Relaxed surfaces of Ti4C2ON (R-3m)

Miller indices refer to the conventional cell with roughly a = 3.0 Å, c = 30.1 Å. A slab's termination, or an adsorbate's site, needn't be the most stable one. Unless it was free, the lattice is the bulk crystal's, which may come from another functional.

A (01-18) slab (10 C, 5 N, 5 O and 20 Ti atoms), relaxed in r2SCAN:
40
Lattice="3.0228 0 0 0 12.1987 0 0 0 23.421" pbc="T T F"
C 1.511 1.692 7.317
O 1.511 4.714 7.421
C 1.511 7.78 7.383
N 1.511 10.8 7.411
Ti 0 0.117 7.51
Ti 0 3.057 7.521
Ti 0 6.367 7.526
Ti 0 9.337 7.569
Ti 1.511 1.603 9.507
O 0 3.197 9.55
N 0 9.322 9.537
C 0 0.157 9.56
Ti 1.511 4.843 9.604
C 0 6.284 9.553
Ti 1.511 7.773 9.624
Ti 1.511 10.876 9.594
Ti 0 0.106 11.616
O 1.511 1.712 11.71
C 1.511 4.751 11.694
Ti 0 6.271 11.704
N 1.511 7.812 11.71
Ti 0 9.353 11.717
C 1.511 10.873 11.727
Ti 0 3.319 11.805
Ti 1.511 4.748 13.827
Ti 1.511 7.851 13.797
Ti 1.511 10.781 13.817
O 0 0.227 13.871
Ti 1.511 1.822 13.914
C 0 3.267 13.861
N 0 6.301 13.884
C 0 9.339 13.868
Ti 0 0.368 15.9
Ti 0 3.308 15.911
Ti 0 6.287 15.852
Ti 0 9.256 15.895
N 1.511 4.823 16.01
C 1.511 7.843 16.038
O 1.511 10.91 16
C 1.511 1.732 16.104

A (0 1 -1 11) slab (24 C, 12 N, 12 O and 48 Ti atoms), relaxed in r2SCAN:
96
Lattice="6.0455 0 0 1.5114 13.864 0 0 0 26.0336" pbc="T T F"
O 6.045 0.371 7.404
Ti 1.433 1.692 7.702
Ti 4.612 1.691 7.704
C 3.023 3.09 7.766
C 6.045 3.113 7.864
Ti 1.529 4.586 8.244
Ti 4.517 4.585 8.241
N 3.022 6.04 8.312
N 6.046 6.037 8.305
Ti 1.511 7.502 8.635
Ti 4.535 7.501 8.636
C 3.022 9.074 8.688
C 6.046 9.077 8.681
Ti 1.512 10.399 9.084
Ti 4.534 10.387 9.075
O 3.046 12.009 9.25
O 6.023 12.01 9.252
Ti 1.511 13.644 9.395
Ti 4.534 13.568 9.544
C 1.514 1.214 9.682
C 4.532 1.213 9.682
Ti 3.023 2.672 9.996
Ti 6.046 2.697 10.022
N 1.516 4.231 10.192
N 4.529 4.232 10.188
Ti 3.024 5.75 10.481
Ti 6.044 5.752 10.472
C 1.511 7.221 10.666
C 4.534 7.223 10.666
Ti 3.021 8.655 10.835
Ti 6.047 8.654 10.835
O 1.511 10.222 11.11
O 4.534 10.221 11.1
Ti 3.003 11.85 11.407
Ti 6.066 11.85 11.406
C 1.511 13.259 11.555
C 4.535 13.257 11.565
Ti 1.504 0.889 11.819
Ti 4.541 0.89 11.82
N 3.022 2.397 12.076
N 6.046 2.402 12.092
Ti 1.512 3.909 12.324
Ti 4.535 3.911 12.342
C 3.024 5.414 12.579
C 6.044 5.411 12.578
Ti 1.51 6.841 12.693
Ti 4.536 6.851 12.685
O 3.027 8.426 13.018
O 6.042 8.427 13.016
Ti 1.513 10.012 13.34
Ti 4.533 10.003 13.349
C 3.024 11.442 13.456
C 6.044 11.44 13.455
Ti 1.511 12.944 13.71
Ti 4.534 12.943 13.692
N 1.511 0.587 13.942
N 4.534 0.592 13.957
Ti 3.016 2.1 14.214
Ti 6.053 2.101 14.215
C 1.512 3.595 14.478
C 4.533 3.597 14.469
Ti 3.002 5.004 14.627
Ti 6.065 5.004 14.627
O 1.512 6.632 14.923
O 4.534 6.633 14.934
Ti 3.021 8.2 15.198
Ti 6.047 8.198 15.198
C 1.512 9.633 15.367
C 4.534 9.63 15.368
Ti 3.024 11.102 15.562
Ti 6.044 11.103 15.553
N 1.506 12.623 15.842
N 4.54 12.622 15.846
Ti 1.511 0.293 16.012
Ti 4.534 0.317 16.038
C 3.025 1.776 16.351
C 6.043 1.776 16.352
Ti 4.535 3.286 16.49
Ti 1.512 3.209 16.638
O 3.045 4.843 16.781
O 6.022 4.845 16.784
Ti 1.511 6.455 16.949
Ti 4.535 6.466 16.958
C 6.046 7.78 17.346
C 3.022 7.776 17.353
Ti 1.512 9.351 17.399
Ti 4.534 9.353 17.398
N 3.023 10.817 17.728
N 6.046 10.814 17.721
Ti 1.494 12.268 17.79
Ti 4.551 12.269 17.793
C 3.023 13.74 18.169
Ti 2.945 1.298 18.33
Ti 6.123 1.298 18.331
C 6.046 13.764 18.268
O 1.512 2.619 18.63

A (0001) slab (8 C, 4 N, 4 O and 16 Ti atoms), relaxed in r2SCAN:
32
Lattice="3.0228 0 0 0 5.2356 0 0 0 34.7078" pbc="T T F"
O 0 5.167 7.626
Ti 1.511 0.803 8.607
Ti 0 3.569 8.705
C 0 1.745 9.828
C 1.511 4.365 9.869
Ti 0 0.018 11.118
Ti 1.511 2.602 11.092
N 0 3.487 12.345
N 1.511 0.881 12.35
Ti 0 1.744 13.599
Ti 1.511 4.362 13.61
C 0 0.001 14.849
C 1.511 2.619 14.853
Ti 1.511 0.872 15.985
Ti 0 3.494 15.987
O 0 1.747 17.353
O 1.511 4.361 17.355
Ti 0 0 18.723
Ti 1.511 2.614 18.721
C 1.511 0.871 19.858
C 0 3.489 19.855
Ti 0 1.747 21.098
Ti 1.511 4.364 21.109
N 1.511 2.621 22.363
N 0 5.227 22.357
Ti 1.511 0.854 23.59
Ti 0 3.506 23.615
C 0 1.743 24.839
C 1.511 4.363 24.88
Ti 1.511 2.539 26.003
Ti 0 0.07 26.101
O 1.511 0.941 27.082

A (01-15) slab (20 C, 10 N, 10 O and 40 Ti atoms), relaxed in r2SCAN:
80
Lattice="6.0455 0 0 1.5114 10.9139 0 0 0 26.6976" pbc="T T F"
O 1.512 10.593 7.526
Ti 2.954 9.289 7.836
Ti 6.118 9.292 7.838
C 1.512 7.883 7.942
C 4.534 7.937 7.896
Ti 3.035 6.42 8.382
Ti 6.034 6.424 8.383
N 1.511 4.958 8.567
N 4.535 4.96 8.563
Ti 3.022 3.571 9.009
Ti 6.048 3.589 8.996
C 1.518 2.041 9.088
C 4.529 2.042 9.088
Ti 6.046 0.728 9.268
Ti 3.024 0.675 9.448
O 3.038 9.852 9.747
O 6.032 9.854 9.749
Ti 1.513 8.293 10.096
Ti 4.534 8.272 10.062
C 3.025 6.874 10.374
C 6.045 6.876 10.375
Ti 1.511 5.438 10.705
Ti 4.535 5.432 10.71
N 3.022 3.909 10.947
N 6.046 3.912 10.942
Ti 1.5 2.402 11.312
Ti 4.546 2.401 11.312
C 3.023 0.925 11.505
C 6.047 0.911 11.467
Ti 3.017 10.449 11.847
Ti 6.053 10.45 11.842
O 1.51 8.825 12.178
O 4.535 8.834 12.15
Ti 3.026 7.229 12.402
Ti 6.042 7.233 12.405
C 1.513 5.841 12.802
C 4.533 5.841 12.801
Ti 3.023 4.342 13.038
Ti 6.045 4.349 13.057
N 1.511 2.841 13.349
N 4.534 2.841 13.349
Ti 3.023 1.332 13.641
Ti 6.045 1.339 13.66
C 3.021 10.754 13.896
C 6.047 10.754 13.896
Ti 1.508 9.366 14.295
Ti 4.538 9.362 14.292
O 3.024 7.77 14.52
O 6.044 7.761 14.547
Ti 1.517 6.146 14.85
Ti 4.527 6.145 14.855
C 3.021 4.771 15.231
C 6.046 4.757 15.193
Ti 1.523 3.28 15.386
Ti 4.522 3.281 15.385
N 3.022 1.769 15.756
N 6.046 1.772 15.751
Ti 1.512 0.243 15.992
Ti 4.533 0.249 15.988
C 1.51 9.722 16.324
C 4.535 9.719 16.323
Ti 3.021 8.302 16.602
Ti 6.046 8.323 16.635
O 4.548 6.741 16.949
O 1.496 6.743 16.95
Ti 6.045 5.007 17.25
Ti 3.023 4.954 17.43
C 1.505 3.64 17.61
C 4.539 3.639 17.609
Ti 3.021 2.093 17.702
Ti 6.046 2.11 17.688
N 1.512 0.723 18.131
N 4.533 0.721 18.135
Ti 1.499 10.175 18.316
Ti 4.546 10.172 18.315
C 3.023 8.712 18.756
C 6.045 8.659 18.802
Ti 1.58 7.307 18.861
Ti 4.462 7.304 18.86
O 3.022 6.002 19.171

A (0001) slab (12 C, 6 N, 6 O and 24 Ti atoms), relaxed in r2SCAN with the first 27 atoms held:
48
Lattice="5.2356 0 0 2.6178 4.5342 0 0 0 34.7078" pbc="T T F"
N 3.49 0 12.352
N 0.873 1.511 12.352
N 3.49 3.023 12.352
Ti 1.745 0 13.605
Ti 4.363 1.511 13.605
Ti 1.745 3.023 13.605
C 0 0 14.85
C 2.618 1.511 14.85
C 5.236 3.023 14.85
Ti 3.49 0 15.986
Ti 0.873 1.511 15.986
Ti 3.49 3.023 15.986
O 1.745 0 17.354
O 4.363 1.511 17.354
O 1.745 3.023 17.354
Ti 0 0 18.721
Ti 2.618 1.511 18.721
Ti 5.236 3.023 18.721
C 3.49 0 19.858
C 0.873 1.511 19.858
C 3.49 3.023 19.858
Ti 1.745 0 21.103
Ti 4.363 1.511 21.103
Ti 1.745 3.023 21.103
N 0 0 22.356
N 2.618 1.511 22.356
N 5.236 3.023 22.356
O 0 0 7.627
O 2.618 1.511 7.627
Ti 3.575 0.147 8.653
Ti 0.957 1.365 8.653
Ti 3.321 3.023 8.653
C 4.372 1.528 9.851
C 6.962 3.023 9.851
C 4.372 4.518 9.851
Ti 0 0 11.134
Ti 2.618 1.512 11.134
Ti 5.236 3.023 11.078
Ti 3.49 0 23.562
Ti 0.872 1.511 23.613
Ti 3.49 3.022 23.613
C 1.754 0 24.871
C 4.358 1.503 24.871
C 6.976 3.03 24.871
Ti 5.125 0 26.025
Ti 2.673 1.416 26.025
Ti 5.291 3.118 26.025
O 6.108 4.534 27.104
